Relaxed structures: P-6m2 MoP(0001) on Fm-3m Ag(111)

7 cells of MoP(0001) on 9 of Ag(111), with [1-540] along [10-1]; the film is strained by +1.4% and +1.4% in the plane and −0.7% along its normal. The learned potential PET-MAD placed the film on the substrate, for up to three pairs of terminations. DFT then relaxed up to 6 Å on each side of the interface, with the rest of the substrate held and the rest of the film rigid, and the same atoms of each slab alone.

The interface (45 Ag, 28 Mo and 28 P atoms), relaxed in r2SCAN+rVV10:
101
Lattice="8.6606 0 0 -4.3303 7.5003 0 0 0 35.84" pbc="T T F"
Ag 0.001 1.666 6.516
Ag 2.888 1.666 6.516
Ag 5.775 1.666 6.516
Ag -1.442 4.166 6.516
Ag 1.445 4.166 6.516
Ag 4.332 4.166 6.516
Ag -2.886 6.666 6.516
Ag 0.001 6.666 6.516
Ag 2.888 6.666 6.516
Ag 1.445 2.496 8.875
Ag 4.332 2.496 8.875
Ag 7.218 2.496 8.875
Ag 0.001 4.996 8.875
Ag 2.888 4.996 8.875
Ag 5.775 4.996 8.875
Ag -1.442 7.497 8.875
Ag 1.445 7.497 8.875
Ag 4.332 7.497 8.875
Ag 1.443 0.833 11.225
Ag 4.33 0.833 11.225
Ag 7.217 0.833 11.225
Ag 0 3.334 11.225
Ag 2.887 3.334 11.225
Ag 5.774 3.334 11.225
Ag -1.443 5.834 11.225
Ag 1.443 5.834 11.225
Ag 4.33 5.834 11.225
Ag 5.709 1.635 13.527
Ag -1.415 4.163 13.51
Ag -0.023 1.651 13.565
Ag 2.89 1.654 13.585
Ag 1.5 4.132 13.573
Ag 4.357 4.209 13.572
Ag 0.007 6.619 13.62
Ag -2.893 6.707 13.558
Ag 2.868 6.674 13.61
Ag 7.015 2.471 15.786
Ag 1.399 2.353 15.935
Ag 4.261 2.69 15.932
Ag 0.128 4.774 15.944
Ag -2.673 5.114 15.852
Ag 2.984 0.018 15.967
Ag 5.717 0 16.034
Ag 2.923 5.07 16.009
Ag 4.294 7.492 16.028
Mo 1.534 0.555 18.344
Mo 4.434 1.38 18.328
Mo -0.707 2.439 18.274
Mo 4.952 4.662 18.284
Mo -0.328 6.007 18.303
Mo 2.149 3.566 18.351
Mo 2.766 6.771 18.382
P 5.893 2.885 19.583
P -2.282 6.088 19.643
P 0.239 4.082 19.679
P -0.352 0.726 19.806
P 0.934 7.233 19.82
P 2.743 1.861 19.872
P 3.295 5.038 19.85
Mo 1.485 0.396 21.409
Mo 4.61 1.501 21.401
Mo -0.979 2.579 21.362
Mo 2.076 3.64 21.419
Mo 5.212 4.679 21.37
Mo -0.394 5.781 21.376
Mo 2.737 6.848 21.427
P 5.84 2.923 22.94
P -2.229 6.12 22.948
P -0.364 0.794 22.964
P 2.735 1.843 22.965
P 0.231 4.002 22.953
P 3.363 5.049 22.969
P 0.859 7.198 22.966
Mo 1.489 0.418 24.538
Mo 4.582 1.489 24.538
Mo -0.986 2.561 24.538
Mo 2.107 3.632 24.538
Mo 5.2 4.704 24.538
Mo -0.367 5.775 24.538
Mo 2.726 6.846 24.538
P -0.367 0.774 26.117
P 2.726 1.846 26.117
P 5.819 2.918 26.117
P 0.252 3.989 26.117
P 3.345 5.06 26.117
P -2.223 6.132 26.117
P 0.87 7.203 26.117
Mo 1.493 0.414 27.699
Mo 4.586 1.486 27.699
Mo -0.981 2.558 27.699
Mo 2.112 3.629 27.699
Mo 5.205 4.7 27.699
Mo -0.363 5.772 27.699
Mo 2.73 6.843 27.699
P -0.362 0.77 29.259
P 2.731 1.842 29.259
P 5.824 2.913 29.259
P 0.257 3.985 29.259
P 3.35 5.056 29.259
P -2.218 6.128 29.259
P 0.875 7.199 29.259

The strained slab of P-6m2 MoP(0001) alone (28 Mo and 28 P atoms), relaxed in r2SCAN+rVV10:
56
Lattice="8.6606 0 0 -4.3303 7.5003 0 0 0 24" pbc="T T F"
Mo 1.466 0.426 6.569
Mo 4.559 1.498 6.569
Mo -1.008 2.569 6.569
Mo 2.085 3.641 6.569
Mo 5.178 4.712 6.569
Mo -0.389 5.784 6.569
Mo 2.704 6.855 6.569
P -0.387 0.783 7.946
P 2.706 1.854 7.946
P 5.799 2.926 7.946
P 0.232 3.997 7.946
P 3.325 5.069 7.946
P -2.243 6.14 7.946
P 0.85 7.212 7.946
Mo 1.461 0.424 9.61
Mo 4.554 1.495 9.61
Mo -1.014 2.567 9.61
Mo 2.079 3.638 9.61
Mo 5.172 4.71 9.61
Mo -0.395 5.781 9.61
Mo 2.698 6.853 9.61
P -0.388 0.783 11.166
P 2.705 1.854 11.166
P 5.798 2.926 11.166
P 0.231 3.997 11.166
P 3.324 5.069 11.166
P -2.244 6.14 11.166
P 0.849 7.211 11.166
Mo 1.465 0.425 12.752
Mo 4.558 1.497 12.752
Mo -1.009 2.568 12.752
Mo 2.084 3.64 12.752
Mo 5.177 4.711 12.752
Mo -0.391 5.783 12.752
Mo 2.702 6.854 12.752
P -0.39 0.782 14.332
P 2.703 1.854 14.332
P 5.796 2.925 14.332
P 0.228 3.997 14.332
P 3.321 5.068 14.332
P -2.246 6.14 14.332
P 0.847 7.211 14.332
Mo 1.47 0.422 15.914
Mo 4.563 1.494 15.914
Mo -1.005 2.565 15.914
Mo 2.088 3.637 15.914
Mo 5.181 4.708 15.914
Mo -0.386 5.779 15.914
Mo 2.707 6.851 15.914
P -0.386 0.778 17.474
P 2.707 1.849 17.474
P 5.801 2.921 17.474
P 0.233 3.992 17.474
P 3.326 5.064 17.474
P -2.241 6.135 17.474
P 0.852 7.207 17.474

The interface (45 Ag, 28 Mo and 28 P atoms), relaxed in r2SCAN+rVV10:
101
Lattice="8.6606 0 0 -4.3303 7.5003 0 0 0 35.84" pbc="T T F"
Ag 0.001 1.666 6.602
Ag 2.888 1.666 6.602
Ag 5.775 1.666 6.602
Ag -1.442 4.166 6.602
Ag 1.445 4.166 6.602
Ag 4.332 4.166 6.602
Ag -2.886 6.666 6.602
Ag 0.001 6.666 6.602
Ag 2.888 6.666 6.602
Ag 1.445 2.496 8.961
Ag 4.332 2.496 8.961
Ag 7.218 2.496 8.961
Ag 0.001 4.996 8.961
Ag 2.888 4.996 8.961
Ag 5.775 4.996 8.961
Ag -1.442 7.497 8.961
Ag 1.445 7.497 8.961
Ag 4.332 7.497 8.961
Ag 1.443 0.833 11.311
Ag 4.33 0.833 11.311
Ag 7.217 0.833 11.311
Ag 0 3.334 11.311
Ag 2.887 3.334 11.311
Ag 5.774 3.334 11.311
Ag -1.443 5.834 11.311
Ag 1.443 5.834 11.311
Ag 4.33 5.834 11.311
Ag 2.923 1.652 13.637
Ag 1.442 4.143 13.631
Ag 4.325 4.181 13.63
Ag 0 1.663 13.672
Ag 5.79 1.653 13.676
Ag -1.465 4.151 13.662
Ag 0.041 6.641 13.673
Ag -2.871 6.688 13.664
Ag 2.902 6.683 13.67
Ag 1.51 2.446 15.928
Ag 4.369 2.576 15.944
Ag 2.817 5.011 15.926
Ag -0.036 4.918 15.963
Ag -2.921 5.063 15.989
Ag -1.352 7.491 15.984
Ag 0.026 0.006 16.097
Ag -1.429 2.49 16.099
Ag 1.448 7.497 16.114
P 7.28 0.933 18.299
P 1.706 2.024 18.338
P 4.783 3.074 18.334
P -0.735 4.179 18.316
P 2.34 5.201 18.335
P -3.243 6.254 18.312
P -0.198 7.383 18.311
Mo 6.662 2.727 19.85
Mo 1.697 7.008 19.846
Mo 0.472 0.57 19.855
Mo 3.557 1.65 19.881
Mo 1.088 3.795 19.883
Mo 4.182 4.861 19.881
Mo -1.389 5.936 19.874
P 7.276 0.936 21.435
P 1.703 2.006 21.457
P 4.809 3.075 21.453
P -0.767 4.153 21.457
P 2.329 5.231 21.452
P -3.239 6.295 21.457
P -0.146 7.365 21.454
Mo 0.464 0.581 23.012
Mo 3.562 1.651 23.017
Mo 6.656 2.719 23.011
Mo 1.086 3.796 23.017
Mo 4.181 4.867 23.017
Mo -1.387 5.939 23.017
Mo 1.708 7.012 23.01
P 7.277 0.939 24.598
P 1.709 2.01 24.598
P 4.802 3.082 24.598
P -0.765 4.153 24.598
P 2.328 5.225 24.598
P -3.24 6.296 24.598
P -0.147 7.368 24.598
Mo 0.473 0.582 26.166
Mo 3.566 1.653 26.166
Mo 6.659 2.725 26.166
Mo 1.091 3.796 26.166
Mo 4.184 4.868 26.166
Mo -1.383 5.939 26.166
Mo 1.71 7.011 26.166
P 7.277 0.94 27.822
P 1.709 2.011 27.822
P 4.803 3.083 27.822
P -0.765 4.154 27.822
P 2.328 5.226 27.822
P -3.239 6.297 27.822
P -0.146 7.369 27.822
Mo 0.473 0.583 29.23
Mo 3.566 1.655 29.23
Mo 6.659 2.726 29.23
Mo 1.092 3.798 29.23
Mo 4.185 4.869 29.23
Mo -1.383 5.94 29.23
Mo 1.71 7.012 29.23

The strained slab of P-6m2 MoP(0001) alone (28 Mo and 28 P atoms), relaxed in r2SCAN+rVV10:
56
Lattice="8.6606 0 0 -4.3303 7.5003 0 0 0 24" pbc="T T F"
P 7.258 0.943 6.542
P 1.691 2.015 6.542
P 4.784 3.086 6.542
P -0.784 4.158 6.542
P 2.309 5.229 6.542
P -3.258 6.301 6.542
P -0.165 7.372 6.542
Mo 0.462 0.584 8.078
Mo 3.555 1.655 8.078
Mo 6.648 2.727 8.078
Mo 1.08 3.798 8.078
Mo 4.173 4.87 8.078
Mo -1.394 5.941 8.078
Mo 1.699 7.013 8.078
P 7.272 0.938 9.699
P 1.704 2.01 9.699
P 4.797 3.081 9.699
P -0.77 4.153 9.699
P 2.323 5.224 9.699
P -3.245 6.296 9.699
P -0.152 7.367 9.699
Mo 0.465 0.583 11.255
Mo 3.558 1.655 11.255
Mo 6.652 2.726 11.255
Mo 1.084 3.798 11.255
Mo 4.177 4.869 11.255
Mo -1.39 5.941 11.255
Mo 1.703 7.012 11.255
P 7.273 0.941 12.84
P 1.706 2.012 12.84
P 4.799 3.084 12.84
P -0.769 4.155 12.84
P 2.324 5.227 12.84
P -3.243 6.298 12.84
P -0.15 7.37 12.84
Mo 0.469 0.584 14.407
Mo 3.562 1.656 14.407
Mo 6.655 2.727 14.407
Mo 1.088 3.799 14.407
Mo 4.181 4.87 14.407
Mo -1.387 5.941 14.407
Mo 1.706 7.013 14.407
P 7.274 0.942 16.063
P 1.706 2.013 16.063
P 4.799 3.085 16.063
P -0.768 4.156 16.063
P 2.325 5.228 16.063
P -3.243 6.299 16.063
P -0.15 7.371 16.063
Mo 0.47 0.585 17.472
Mo 3.563 1.657 17.472
Mo 6.656 2.728 17.472
Mo 1.088 3.8 17.472
Mo 4.181 4.871 17.472
Mo -1.386 5.942 17.472
Mo 1.707 7.014 17.472
